Relaxed structures from a DFT study of one Y atom on free-standing monolayer 1H-MoS2 with O in place of one S of the upper face

They can include metastable forms and reference structures, such as a clean host or a free molecule. Learned potentials proposed many of the starting structures, and made any amorphous part.

A slab (Mo27OS53Y, net moment 1 μB), relaxed in r2SCAN+rVV10:
82
Lattice="14.2758 8.2421 0 -14.2758 8.2421 0 0 0 17" pbc="T T F"
S -0.006 5.502 6.425
S 3.187 5.511 6.432
S -4.805 8.213 6.436
S -1.605 8.22 6.411
S 1.604 8.241 6.421
S -3.226 10.939 6.393
S -6.37 10.982 6.442
S 0.016 10.956 6.395
S -1.688 13.657 6.359
S 1.626 13.719 6.411
S -1.592 2.728 6.492
S 1.591 2.756 6.452
S -9.546 5.514 6.491
S -6.378 5.481 6.477
S -3.198 5.473 6.453
S 6.351 5.505 6.457
S 9.499 5.512 6.454
S -7.969 8.235 6.476
S -11.14 8.27 6.498
S 4.779 8.259 6.457
S 7.948 8.259 6.484
S -9.517 10.98 6.457
S 3.182 10.991 6.45
S 6.341 10.997 6.486
S 9.509 10.98 6.492
S -0.001 16.46 6.515
S 11.157 8.282 6.554
Mo -1.613 11.819 7.927
Mo -0.084 14.506 7.856
Mo -3.181 3.67 8.038
Mo 0.003 3.699 8.005
Mo 3.185 3.694 7.998
Mo 6.338 3.667 8.008
Mo -11.142 6.433 8.044
Mo -7.953 6.412 8.042
Mo -4.781 6.403 8.011
Mo -1.598 6.41 7.984
Mo 1.587 6.42 7.981
Mo 4.762 6.424 8.004
Mo 7.927 6.417 8.027
Mo -3.201 9.128 7.968
Mo -0.006 9.137 7.962
Mo -9.539 9.168 8.042
Mo -6.367 9.153 8.008
Mo 3.172 9.16 8.002
Mo 6.349 9.162 8.037
Mo 9.52 9.159 8.039
Mo -4.772 11.892 7.983
Mo 1.572 11.891 7.983
Mo 4.74 11.911 8.032
Mo 7.922 11.905 8.045
Mo -3.162 14.614 8.008
Mo -1.482 0.954 8.101
Mo 1.56 0.986 8.054
O 0.142 0.61 9.481
S -0.002 5.529 9.547
S -1.599 8.239 9.526
S 1.573 8.241 9.538
S -3.19 10.944 9.517
S -0.02 10.951 9.512
S -1.622 13.595 9.491
S 1.474 13.778 9.548
S -1.575 2.825 9.598
S 1.616 2.846 9.566
S 4.754 2.772 9.574
S -6.354 5.5 9.591
S -3.178 5.517 9.565
S 3.171 5.523 9.55
S 6.336 5.498 9.569
S -4.772 8.238 9.553
S 4.749 8.245 9.572
S 7.94 8.236 9.602
S -11.155 8.266 9.606
S -7.942 8.252 9.587
S -6.347 10.99 9.556
S 3.142 10.988 9.565
S 6.328 10.993 9.594
S 9.517 10.984 9.603
S -4.764 13.715 9.555
S 4.726 13.744 9.592
S 11.302 8.159 9.766
Y -0.483 15.634 10.641

A slab (Mo27OS53Y, net moment 1 μB), relaxed in r2SCAN+rVV10:
82
Lattice="14.2758 8.2421 0 -14.2758 8.2421 0 0 0 17" pbc="T T F"
S 0.001 16.48 6.218
S -1.61 2.748 6.32
S 1.608 2.748 6.32
S 0 5.499 6.342
S -11.089 8.249 6.332
S 11.09 8.251 6.329
S -0.002 10.962 6.338
S -1.6 13.717 6.345
S -9.52 5.498 6.369
S -6.353 5.493 6.373
S -3.183 5.492 6.36
S 3.182 5.494 6.359
S 6.35 5.496 6.371
S 9.515 5.498 6.364
S -7.934 8.245 6.373
S -4.767 8.238 6.368
S -1.592 8.236 6.36
S 1.591 8.238 6.361
S 4.764 8.241 6.37
S 7.933 8.247 6.374
S -9.507 10.993 6.364
S -6.343 10.991 6.373
S -3.175 10.98 6.359
S 3.171 10.984 6.363
S 6.34 10.992 6.376
S 9.505 10.992 6.366
S 1.595 13.722 6.351
Mo -1.573 0.906 7.831
Mo -12.701 9.149 7.833
Mo -0.008 14.685 7.825
Mo -0.001 3.646 7.875
Mo -6.347 3.663 7.929
Mo -3.172 3.656 7.908
Mo 3.17 3.658 7.907
Mo 6.346 3.666 7.926
Mo -11.107 6.445 7.913
Mo -7.937 6.412 7.927
Mo -4.762 6.406 7.925
Mo -1.588 6.4 7.908
Mo 1.587 6.401 7.908
Mo 4.76 6.408 7.924
Mo 7.936 6.412 7.925
Mo 11.105 6.443 7.906
Mo -0.001 9.15 7.914
Mo -9.533 9.164 7.917
Mo -6.347 9.159 7.927
Mo -3.176 9.15 7.918
Mo 3.173 9.153 7.92
Mo 6.346 9.16 7.929
Mo 9.534 9.163 7.918
Mo -4.75 11.906 7.921
Mo -1.561 11.879 7.889
Mo 1.555 11.882 7.891
Mo 4.749 11.909 7.926
O -0.001 0.056 8.953
S -1.557 2.699 9.432
S 1.558 2.702 9.431
S -0.001 5.468 9.448
S -4.749 2.749 9.477
S 4.748 2.751 9.474
S -9.532 5.505 9.472
S -6.349 5.497 9.483
S -3.165 5.482 9.469
S 3.165 5.483 9.469
S 6.348 5.497 9.481
S 9.53 5.504 9.467
S -7.943 8.247 9.48
S -4.76 8.239 9.48
S -1.587 8.227 9.467
S 1.585 8.228 9.468
S 4.758 8.241 9.481
S 7.944 8.246 9.48
S -11.174 8.257 9.473
S 11.181 8.25 9.474
S -6.338 10.993 9.478
S -3.153 10.989 9.464
S -0.002 10.978 9.48
S 3.148 10.993 9.466
S 6.337 10.992 9.482
S -1.565 13.793 9.504
S 1.56 13.802 9.519
Y -0.021 15.524 10.781

A slab (Mo27OS53Y, net moment 1 μB), relaxed in r2SCAN+rVV10:
82
Lattice="14.2758 8.2421 0 -14.2758 8.2421 0 0 0 17" pbc="T T F"
S -4.767 2.759 6.421
S -1.608 2.819 6.372
S 1.607 2.821 6.371
S 4.765 2.758 6.42
S -9.544 5.517 6.445
S -6.369 5.515 6.421
S -3.201 5.528 6.394
S -0.001 5.541 6.376
S 3.198 5.529 6.394
S 6.366 5.515 6.42
S 9.541 5.516 6.445
S -11.113 8.228 6.423
S 11.11 8.229 6.422
S -7.954 8.259 6.429
S -4.786 8.266 6.409
S -1.6 8.271 6.391
S 1.597 8.271 6.391
S 4.784 8.266 6.409
S 7.951 8.259 6.429
S -6.349 11.009 6.424
S -3.187 11.009 6.416
S -0.001 11.006 6.411
S 3.184 11.009 6.416
S 6.346 11.009 6.424
S -1.552 13.759 6.486
S 1.55 13.758 6.486
S 0 16.46 6.52
Mo -1.589 1.018 7.899
Mo 1.587 1.022 7.899
Mo 0 3.719 7.926
Mo -1.597 6.442 7.941
Mo 1.594 6.442 7.941
Mo -6.348 3.683 7.979
Mo -3.192 3.711 7.959
Mo 3.189 3.711 7.958
Mo 6.346 3.684 7.978
Mo -7.945 6.43 7.989
Mo -4.776 6.438 7.966
Mo 4.773 6.438 7.965
Mo 7.943 6.43 7.988
Mo -9.537 9.176 7.983
Mo -6.362 9.176 7.98
Mo -3.188 9.17 7.96
Mo -0.001 9.167 7.951
Mo 3.186 9.17 7.96
Mo 6.36 9.176 7.979
Mo 9.534 9.176 7.983
Mo -4.765 11.918 7.986
Mo -1.596 11.886 7.986
Mo 1.594 11.885 7.987
Mo 4.763 11.918 7.986
Mo -3.155 14.653 8.024
Mo 3.153 14.652 8.025
Mo -0.001 14.611 8.132
S -4.758 2.775 9.527
S -1.59 2.816 9.519
S 1.589 2.821 9.519
S 4.756 2.775 9.527
S -6.349 5.517 9.534
S -3.179 5.538 9.512
S -0.001 5.538 9.487
S 3.177 5.539 9.511
S 6.346 5.517 9.533
S -11.197 8.289 9.529
S -7.952 8.263 9.542
S -4.771 8.26 9.525
S -1.592 8.255 9.506
S 1.589 8.255 9.506
S 4.768 8.26 9.525
S 7.949 8.263 9.541
S 11.193 8.288 9.528
S -6.355 11.004 9.539
S -3.19 10.975 9.534
S -0.001 10.964 9.532
S 3.187 10.975 9.534
S 6.352 11.004 9.539
S -9.514 5.502 9.556
S 9.511 5.502 9.555
S -1.632 13.649 9.582
S 1.629 13.648 9.582
O 0 15.732 9.837
Y 0.005 0.971 10.629

A slab (Mo27OS53Y, net moment 1 μB), relaxed in r2SCAN+rVV10:
82
Lattice="14.2758 8.2421 0 -14.2758 8.2421 0 0 0 17" pbc="T T F"
Y -1.716 0.992 5.968
S -14.257 8.231 7.554
S -1.58 2.792 7.847
S 11.069 8.214 7.849
S -4.769 2.752 7.869
S 1.61 2.753 7.861
S 4.769 2.752 7.906
S -9.519 5.495 7.888
S -6.349 5.503 7.903
S -3.177 5.509 7.901
S 0.016 5.515 7.901
S 3.177 5.5 7.916
S 6.342 5.493 7.919
S -7.935 8.246 7.908
S -4.762 8.246 7.92
S -1.586 8.245 7.919
S 1.59 8.248 7.92
S 4.753 8.242 7.92
S 7.916 8.238 7.902
S -11.103 8.264 7.864
S -6.349 10.983 7.92
S -3.175 10.982 7.916
S 0.001 10.977 7.906
S 3.166 10.99 7.908
S 6.335 10.988 7.903
S -4.768 13.712 7.901
S -1.579 13.712 7.86
S 1.566 13.725 7.865
Mo -1.533 0.886 9.335
Mo 1.536 0.904 9.376
Mo -6.343 3.662 9.449
Mo -3.185 3.652 9.43
Mo 0.033 3.661 9.437
Mo -11.125 6.423 9.415
Mo 9.521 9.173 9.431
Mo -3.153 14.624 9.437
Mo -0.018 14.701 9.377
Mo 3.171 3.65 9.454
Mo -7.944 6.412 9.456
Mo -4.761 6.409 9.466
Mo -1.58 6.405 9.463
Mo 1.589 6.414 9.473
Mo 4.758 6.41 9.476
Mo 7.939 6.408 9.464
Mo -9.535 9.16 9.452
Mo -6.354 9.154 9.475
Mo -3.173 9.158 9.476
Mo 0.001 9.159 9.474
Mo 3.171 9.167 9.475
Mo 6.345 9.16 9.466
Mo -7.932 11.903 9.474
Mo -4.761 11.9 9.473
Mo -1.576 11.912 9.454
Mo 1.575 11.919 9.453
Mo 4.75 11.915 9.457
O -0.015 0.008 10.38
S -1.557 2.681 10.945
S 11.176 8.25 10.945
S -4.748 2.741 11.002
S 1.564 2.69 10.99
S -9.551 5.514 10.998
S -6.355 5.49 11.012
S -3.168 5.471 11.01
S 0.003 5.475 11.015
S 3.168 5.477 11.025
S 6.352 5.497 11.027
S -11.179 8.245 10.974
S -7.958 8.238 11.019
S -4.763 8.235 11.029
S -1.585 8.234 11.027
S 1.588 8.246 11.032
S 4.762 8.248 11.029
S 7.954 8.249 11.01
S -9.531 10.979 11.019
S -6.348 10.985 11.032
S -3.16 11.001 11.025
S 0.002 11.005 11.019
S 3.162 11.015 11.019
S 6.344 11 11.012
S -4.74 13.743 11.015
S -1.548 13.783 10.991
S 1.545 13.8 10.974

A slab (Mo27OS53Y, net moment 1 μB), relaxed in r2SCAN+rVV10:
82
Lattice="14.2758 8.2421 0 -14.2758 8.2421 0 0 0 17" pbc="T T F"
Y -0.002 1.959 6.123
S -0.001 16.27 7.248
S -1.826 2.809 7.497
S 1.824 2.81 7.495
S -3.219 5.536 7.728
S -0.001 5.478 7.706
S 3.216 5.536 7.727
S -11.069 8.239 7.657
S -7.921 8.244 7.745
S -1.594 8.244 7.74
S 1.592 8.244 7.74
S 7.919 8.244 7.746
S 11.066 8.24 7.658
S -9.45 11.002 7.728
S -3.174 10.977 7.75
S -0.001 10.961 7.735
S 3.172 10.976 7.749
S 9.448 11.002 7.729
S -4.772 13.722 7.724
S -1.589 13.68 7.678
S 1.587 13.679 7.677
S 4.771 13.722 7.724
S -6.363 5.504 7.759
S 6.36 5.504 7.759
S -4.77 8.253 7.766
S 4.768 8.253 7.766
S -6.332 10.989 7.762
S 6.33 10.989 7.762
Mo -1.531 0.928 9.089
Mo 1.529 0.929 9.088
Mo 0 3.542 9.171
Mo -3.152 14.647 9.229
Mo 3.15 14.647 9.229
Mo -0.001 14.688 9.159
Mo -3.222 3.681 9.258
Mo 3.219 3.68 9.258
Mo -7.951 6.417 9.305
Mo -4.776 6.419 9.315
Mo -1.603 6.399 9.273
Mo 1.601 6.399 9.273
Mo 4.774 6.419 9.314
Mo 7.949 6.417 9.305
Mo -0.001 9.142 9.299
Mo -9.53 9.165 9.267
Mo -6.352 9.164 9.321
Mo -3.171 9.156 9.314
Mo 3.169 9.155 9.314
Mo 6.35 9.164 9.321
Mo 9.528 9.166 9.268
Mo -7.911 11.912 9.315
Mo -4.746 11.91 9.308
Mo -1.576 11.901 9.284
Mo 1.574 11.901 9.284
Mo 4.744 11.91 9.308
Mo 7.909 11.912 9.315
O 0 0.038 10.107
S -1.566 2.68 10.712
S 1.565 2.68 10.711
S -11.232 8.266 10.737
S 11.229 8.266 10.738
S -4.75 2.741 10.844
S 4.748 2.741 10.843
S -0.001 5.382 10.755
S -3.167 5.48 10.843
S 3.164 5.48 10.842
S -0.001 10.989 10.85
S -4.707 13.764 10.84
S -1.535 13.803 10.783
S 1.533 13.803 10.782
S 4.705 13.764 10.839
S -6.367 5.504 10.873
S 6.364 5.504 10.872
S -4.763 8.247 10.877
S -1.581 8.21 10.854
S 1.579 8.21 10.854
S 4.76 8.247 10.877
S -7.974 8.252 10.857
S 7.972 8.252 10.858
S -6.331 10.999 10.876
S -3.152 11.002 10.863
S 3.15 11.001 10.863
S 6.328 10.999 10.876

A slab (Mo27OS53Y, net moment 1 μB), relaxed in r2SCAN+rVV10:
82
Lattice="14.2758 8.2421 0 -14.2758 8.2421 0 0 0 17" pbc="T T F"
S -13.663 7.89 6.068
S -1.635 3.232 6.291
S 1.698 2.753 6.521
S -4.869 2.863 6.625
S 0.041 5.647 6.607
S -10.832 8.203 6.589
S -9.424 5.468 6.711
S 3.191 5.527 6.676
S -3.226 5.627 6.685
S -7.829 8.248 6.746
S 4.675 8.234 6.724
S 7.736 8.165 6.663
S -1.595 8.308 6.741
S 1.573 8.299 6.725
S -9.427 11 6.696
S 3.192 10.977 6.747
S 1.711 13.594 6.663
S -6.344 5.53 6.752
S 6.357 5.487 6.773
S -4.735 8.293 6.78
S -6.306 11.002 6.792
S -3.166 11.031 6.813
S -0.004 11.007 6.769
S 6.318 11.004 6.75
S -1.615 13.785 6.826
S -4.717 13.756 6.906
S 10.906 8.219 7.245
Y -1.086 0.981 7.287
Mo 0.071 3.747 8.03
Mo -12.502 9.086 7.984
Mo -3.217 3.75 8.147
Mo 0.176 14.657 8.1
Mo 3.193 3.655 8.181
Mo -11.016 6.401 8.207
Mo -1.577 6.437 8.237
Mo 1.592 6.442 8.238
Mo 9.124 9.32 8.18
Mo -6.353 3.703 8.299
Mo -7.9 6.428 8.313
Mo -4.756 6.449 8.314
Mo 4.726 6.407 8.286
Mo 6.225 9.144 8.284
Mo -9.435 9.16 8.257
Mo -6.315 9.169 8.348
Mo -3.152 9.183 8.346
Mo 0.002 9.169 8.31
Mo 3.145 9.162 8.31
Mo -7.923 11.904 8.32
Mo -1.546 11.929 8.349
Mo 1.63 11.884 8.306
Mo 4.763 11.916 8.306
Mo 7.881 6.422 8.361
Mo -4.771 11.89 8.39
Mo -3.183 14.574 8.605
O -14.086 8.243 8.889
S -1.516 2.679 9.52
Mo 11.258 9.124 9.483
S 1.561 2.646 9.601
S 0.018 5.439 9.732
S -11.108 8.255 9.729
S 4.719 2.749 9.811
S 3.133 5.446 9.792
S -9.509 5.519 9.844
S -3.137 5.48 9.792
S 6.328 10.993 9.848
S -1.309 13.788 9.85
S 1.646 13.807 9.774
S -4.656 2.754 9.883
S -6.333 5.51 9.877
S 6.279 5.491 9.88
S -4.73 8.25 9.904
S -1.562 8.215 9.86
S 1.571 8.221 9.854
S 4.691 8.22 9.869
S -7.922 8.252 9.879
S 7.801 8.286 9.861
S -6.375 10.976 9.919
S -3.133 11.004 9.923
S 0.037 10.986 9.882
S 3.187 10.995 9.88
S -4.889 13.659 9.981
S 11.131 7.501 10.932

A slab (Mo27OS53Y, net moment 1 μB), relaxed in r2SCAN+rVV10:
82
Lattice="14.2758 8.2421 0 -14.2758 8.2421 0 0 0 17" pbc="T T F"
S -13.752 8.526 5.277
Y -0.34 16.28 7.376
S 6.343 5.491 8.55
S -4.767 8.239 8.55
S 4.752 8.236 8.55
S -6.349 10.989 8.55
S 1.517 2.64 8.578
S -1.529 2.657 8.574
S 4.732 2.732 8.554
S -6.356 5.494 8.551
S -3.167 5.466 8.556
S -0.003 5.459 8.569
S 3.152 5.459 8.555
S 9.542 5.509 8.564
S -11.232 8.238 8.578
S -7.972 8.242 8.555
S -1.59 8.232 8.552
S 1.58 8.232 8.552
S 7.953 8.244 8.555
S 11.219 8.263 8.592
S -3.16 11.007 8.556
S -0.002 10.999 8.557
S 3.15 11.008 8.555
S 6.335 10.991 8.552
S 9.525 10.982 8.557
S -1.511 13.824 8.593
S 1.535 13.831 8.575
S 4.725 13.752 8.568
Mo -3.16 3.63 10.116
Mo -0.006 3.623 10.141
Mo 3.141 3.62 10.115
Mo 6.332 3.656 10.103
Mo -7.948 6.412 10.11
Mo -4.761 6.401 10.103
Mo -1.59 6.395 10.111
Mo 1.579 6.395 10.11
Mo 4.747 6.396 10.102
Mo 7.937 6.411 10.107
Mo 11.132 6.426 10.134
Mo -9.57 9.153 10.115
Mo -6.364 9.155 10.102
Mo -3.175 9.162 10.102
Mo -0.004 9.157 10.106
Mo 3.163 9.161 10.103
Mo 6.348 9.154 10.102
Mo 9.546 9.162 10.116
Mo -4.755 11.91 10.108
Mo -1.569 11.927 10.117
Mo 1.564 11.932 10.116
Mo 4.744 11.91 10.11
Mo 7.928 11.902 10.106
Mo 3.134 14.668 10.14
Mo 1.453 0.841 10.155
Mo -1.473 0.9 10.2
Mo 0.041 14.756 10.202
O 14.269 8.237 11.296
S -1.576 2.719 11.722
S 1.556 2.684 11.705
S 4.74 2.736 11.662
S -6.351 5.494 11.66
S -3.177 5.477 11.662
S -0.003 5.487 11.673
S 3.162 5.468 11.661
S 6.339 5.49 11.657
S 9.521 5.497 11.667
S -11.173 8.247 11.704
S -7.96 8.246 11.661
S -4.767 8.24 11.653
S -1.593 8.239 11.66
S 1.583 8.238 11.66
S 4.753 8.235 11.653
S 7.942 8.245 11.66
S 11.14 8.236 11.708
S -6.352 10.986 11.657
S -3.165 10.997 11.661
S -0.005 10.992 11.665
S 3.155 10.995 11.662
S 6.338 10.985 11.659
S 9.517 10.983 11.665
S 4.75 13.738 11.672
S -1.574 13.77 11.71
S 1.568 13.759 11.723

A slab (Mo27OS53Y, net moment 1 μB), relaxed in r2SCAN+rVV10:
82
Lattice="14.2758 8.2421 0 -14.2758 8.2421 0 0 0 17" pbc="T T F"
S -4.769 2.76 6.444
S -1.582 2.875 6.418
S -9.493 5.489 6.45
S -6.331 5.519 6.448
S 11.011 8.19 6.425
S 4.743 2.764 6.531
S 0.015 5.504 6.517
S 3.159 5.453 6.543
S 6.33 5.485 6.514
S -3.17 5.569 6.454
S 1.576 8.233 6.512
S 4.735 8.208 6.492
S 7.883 8.216 6.461
S -11.086 8.252 6.491
S -7.91 8.268 6.476
S -4.739 8.297 6.488
S -1.578 8.276 6.507
S -6.337 11.02 6.515
S -3.14 11.036 6.539
S -0.012 11.006 6.524
S 3.172 10.969 6.474
S 6.34 10.975 6.45
S -4.748 13.736 6.523
S 1.594 13.728 6.489
S -0.061 0.043 6.594
S 1.591 2.698 6.563
S -1.535 13.768 6.559
Mo -1.807 1.062 7.908
Mo -6.351 3.676 7.994
Mo -3.184 3.745 7.995
Mo -11.057 6.392 8.024
Mo -7.912 6.415 8.011
Mo -4.758 6.449 8.021
Mo 3.172 9.149 8.049
Mo 9.456 9.141 8.003
Mo -6.331 9.178 8.049
Mo 6.324 9.15 8.026
Mo 1.614 11.891 8.049
Mo 4.773 11.898 8.011
Mo 3.159 3.632 8.118
Mo -0.011 3.672 8.066
Mo 6.343 3.667 8.079
Mo -1.589 6.439 8.05
Mo 1.585 6.41 8.082
Mo 4.749 6.396 8.075
Mo 7.917 6.413 8.058
Mo 11.106 6.428 8.072
Mo -12.638 9.074 8.095
Mo -9.486 9.155 8.053
Mo -3.158 9.188 8.07
Mo 0.004 9.17 8.073
Mo -4.751 11.921 8.084
Mo -1.558 11.941 8.112
Mo 0.103 14.656 8.093
S -4.777 2.77 9.529
O -13.715 7.918 9.463
S -1.649 2.821 9.588
S -9.477 5.48 9.571
S -6.338 5.497 9.561
S -3.196 5.538 9.585
S -0.015 5.509 9.618
S 3.165 5.486 9.646
S 6.344 5.5 9.63
S 9.51 5.514 9.623
S -11.009 8.2 9.61
S -7.9 8.228 9.592
S 4.755 8.245 9.606
S -4.755 8.258 9.603
S -1.583 8.255 9.624
S 1.594 8.251 9.624
S 7.896 8.255 9.592
S 11.04 8.277 9.596
S -9.502 10.968 9.638
S -6.34 10.991 9.627
S -3.159 11.011 9.643
S 0.034 10.998 9.633
S 3.208 10.981 9.591
S 6.355 10.997 9.563
S 1.676 13.685 9.608
S 1.528 2.665 9.671
S -1.534 13.828 9.666
Y -0.815 0.521 10.582

A slab (Mo27OS53Y, net moment 1 μB), relaxed in r2SCAN+rVV10:
82
Lattice="14.2758 8.2421 0 -14.2758 8.2421 0 0 0 17" pbc="T T F"
S 0.024 15.565 5.412
Y -0.006 0.896 6.863
S -1.586 2.728 8.409
S 1.563 2.728 8.41
S 4.753 2.755 8.444
S -11.162 8.243 8.41
S 11.139 8.243 8.41
S 9.499 10.997 8.443
S -6.361 5.511 8.454
S -3.184 5.505 8.454
S -0.011 5.502 8.459
S 3.16 5.505 8.454
S 6.338 5.511 8.454
S 9.524 5.507 8.455
S -7.952 8.256 8.451
S -4.764 8.261 8.465
S -1.594 8.261 8.472
S 1.571 8.261 8.472
S 4.741 8.261 8.465
S 7.929 8.256 8.45
S -6.346 11.002 8.457
S -3.161 11.021 8.47
S -0.012 11.019 8.477
S 3.137 11.021 8.47
S 6.322 11.002 8.457
S 4.728 13.749 8.455
S -1.536 13.801 8.457
S 1.513 13.802 8.456
O 14.264 8.241 8.858
Mo -0.012 3.64 9.991
Mo -6.358 3.673 10.004
Mo -3.183 3.651 9.989
Mo 3.159 3.651 9.99
Mo 6.335 3.673 10.005
Mo -11.149 6.438 10
Mo -7.956 6.426 10.007
Mo -4.769 6.419 10.012
Mo -1.597 6.412 10.015
Mo 1.574 6.412 10.016
Mo 4.746 6.419 10.012
Mo 7.932 6.426 10.007
Mo 11.126 6.438 10.001
Mo -12.744 9.081 9.976
Mo 12.722 9.083 9.975
Mo -9.559 9.166 9.994
Mo -6.363 9.171 10.012
Mo -3.178 9.181 10.025
Mo -0.012 9.178 10.031
Mo 3.155 9.181 10.025
Mo 6.34 9.171 10.012
Mo 9.536 9.166 9.993
Mo -4.76 11.924 10.016
Mo 4.737 11.924 10.016
Mo -1.578 11.954 10.029
Mo 1.555 11.955 10.029
Mo -0.011 14.794 10.031
S -1.573 2.665 11.524
S 1.55 2.664 11.524
S -4.759 2.751 11.551
S 4.736 2.751 11.552
S -9.55 5.52 11.56
S -6.363 5.506 11.562
S -3.181 5.477 11.561
S -0.012 5.471 11.56
S 3.158 5.477 11.561
S 6.34 5.506 11.562
S 9.527 5.52 11.56
S -11.187 8.25 11.56
S -1.599 8.247 11.579
S 1.576 8.247 11.579
S -7.97 8.259 11.558
S -4.774 8.254 11.57
S 4.751 8.254 11.57
S 7.947 8.259 11.558
S 11.164 8.251 11.56
S -6.357 11.004 11.567
S -3.173 11.024 11.579
S -0.012 11.02 11.588
S 3.15 11.024 11.579
S 6.334 11.004 11.566
S -1.553 13.835 11.578
S 1.531 13.835 11.578
